Relaxed crystal structures

BaSe2O5 (P21/c), relaxed in r2SCAN:
{"group": "P2_1/c", "cell": {"a": 4.577, "b": 11.756, "c": 9.786, "beta": 92.48}, "sites": [["Ba", "4e", 0.2434, 0.1692, 0.4619], ["Se", "4e", 0.1852, 0.6053, 0.7436], ["Se", "4e", 0.2688, 0.5808, 0.355], ["O", "4e", 0.1169, 0.0358, 0.1578], ["O", "4e", 0.1554, 0.1566, 0.7584], ["O", "4e", 0.2335, 0.6913, 0.4598], ["O", "4e", 0.2404, 0.5585, 0.9043], ["O", "4e", 0.2887, 0.6388, 0.2001]]}

Al2(PO4)(OH)3 (C2/m), relaxed in r2SCAN:
{"group": "C2/m", "cell": {"a": 13.173, "b": 8.016, "c": 5.071, "beta": 112.35}, "sites": [["Al", "4g", 0, 0.1989, 0], ["Al", "4i", 0.1868, 0, 0.9735], ["H", "4i", 0.1309, 0, 0.3977], ["H", "8j", 0.1037, 0.2497, 0.6786], ["P", "4i", 0.3508, 0, 0.6226], ["O", "4i", 0.0864, 0, 0.1949], ["O", "4i", 0.2549, 0, 0.7244], ["O", "4i", 0.3028, 0, 0.2943], ["O", "8j", 0.0801, 0.3423, 0.2855], ["O", "8j", 0.105, 0.1813, 0.8367]]}

Li3BO3 (P21/c), relaxed in r2SCAN:
{"group": "P2_1/c", "cell": {"a": 3.24, "b": 9.143, "c": 8.272, "beta": 101}, "sites": [["Li", "4e", 0.0087, 0.2324, 0.4826], ["Li", "4e", 0.2239, 0.0231, 0.8879], ["Li", "4e", 0.4076, 0.5729, 0.8671], ["B", "4e", 0.302, 0.1861, 0.2458], ["O", "4e", 0.1363, 0.1736, 0.7215], ["O", "4e", 0.2725, 0.0935, 0.1118], ["O", "4e", 0.4728, 0.1375, 0.4015]]}

SbO2 (C2/c), relaxed in r2SCANh:
{"group": "C2/c", "cell": {"a": 12.089, "b": 4.848, "c": 5.386, "beta": 104.15}, "sites": [["Sb", "4c", 0.25, 0.25, 0], ["Sb", "4e", 0, 0.2116, 0.25], ["O", "8f", 0.0939, 0.0873, 0.9656], ["O", "8f", 0.1932, 0.4492, 0.6773]]}

RbOH (P21/m), relaxed in r2SCAN:
{"group": "P2_1/m", "cell": {"a": 4.157, "b": 4.181, "c": 5.968, "beta": 103.64}, "sites": [["Rb", "2e", 0.1746, 0.25, 0.2877], ["O", "2e", 0.323, 0.25, 0.7678], ["H", "2e", 0.4761, 0.25, 0.9165]]}

KAlSi3O8 (P-1), relaxed in r2SCAN:
{"group": "P-1", "cell": {"a": 7.244, "b": 7.635, "c": 7.938, "alpha": 113.02, "beta": 104.31, "gamma": 103.66}, "sites": [["K", "2i", 0.135, 0.2891, 0.2728], ["Al", "2i", 0.2171, 0.823, 0.1981], ["Si", "2i", 0.2325, 0.1901, 0.8303], ["Si", "2i", 0.3398, 0.5905, 0.8313], ["Si", "2i", 0.3507, 0.8196, 0.5912], ["O", "2i", 0.0174, 0.144, 0.8558], ["O", "2i", 0.2204, 0.6742, 0.9687], ["O", "2i", 0.241, 0.9744, 0.6901], ["O", "2i", 0.2511, 0.715, 0.3547], ["O", "2i", 0.2703, 0.3421, 0.7342], ["O", "2i", 0.2848, 0.6292, 0.6407], ["O", "2i", 0.4048, 0.069, 0.314], ["O", "2i", 0.4119, 0.3016, 0.0508]]}

SrB2O4 (Pbcn), relaxed in r2SCAN:
{"group": "Pbcn", "cell": {"a": 12.033, "b": 4.343, "c": 6.583}, "sites": [["Sr", "4c", 0, 0.2382, 0.25], ["B", "8d", 0.1943, 0.3305, 0.6262], ["O", "8d", 0.091, 0.2364, 0.5944], ["O", "8d", 0.2112, 0.3503, 0.1471]]}
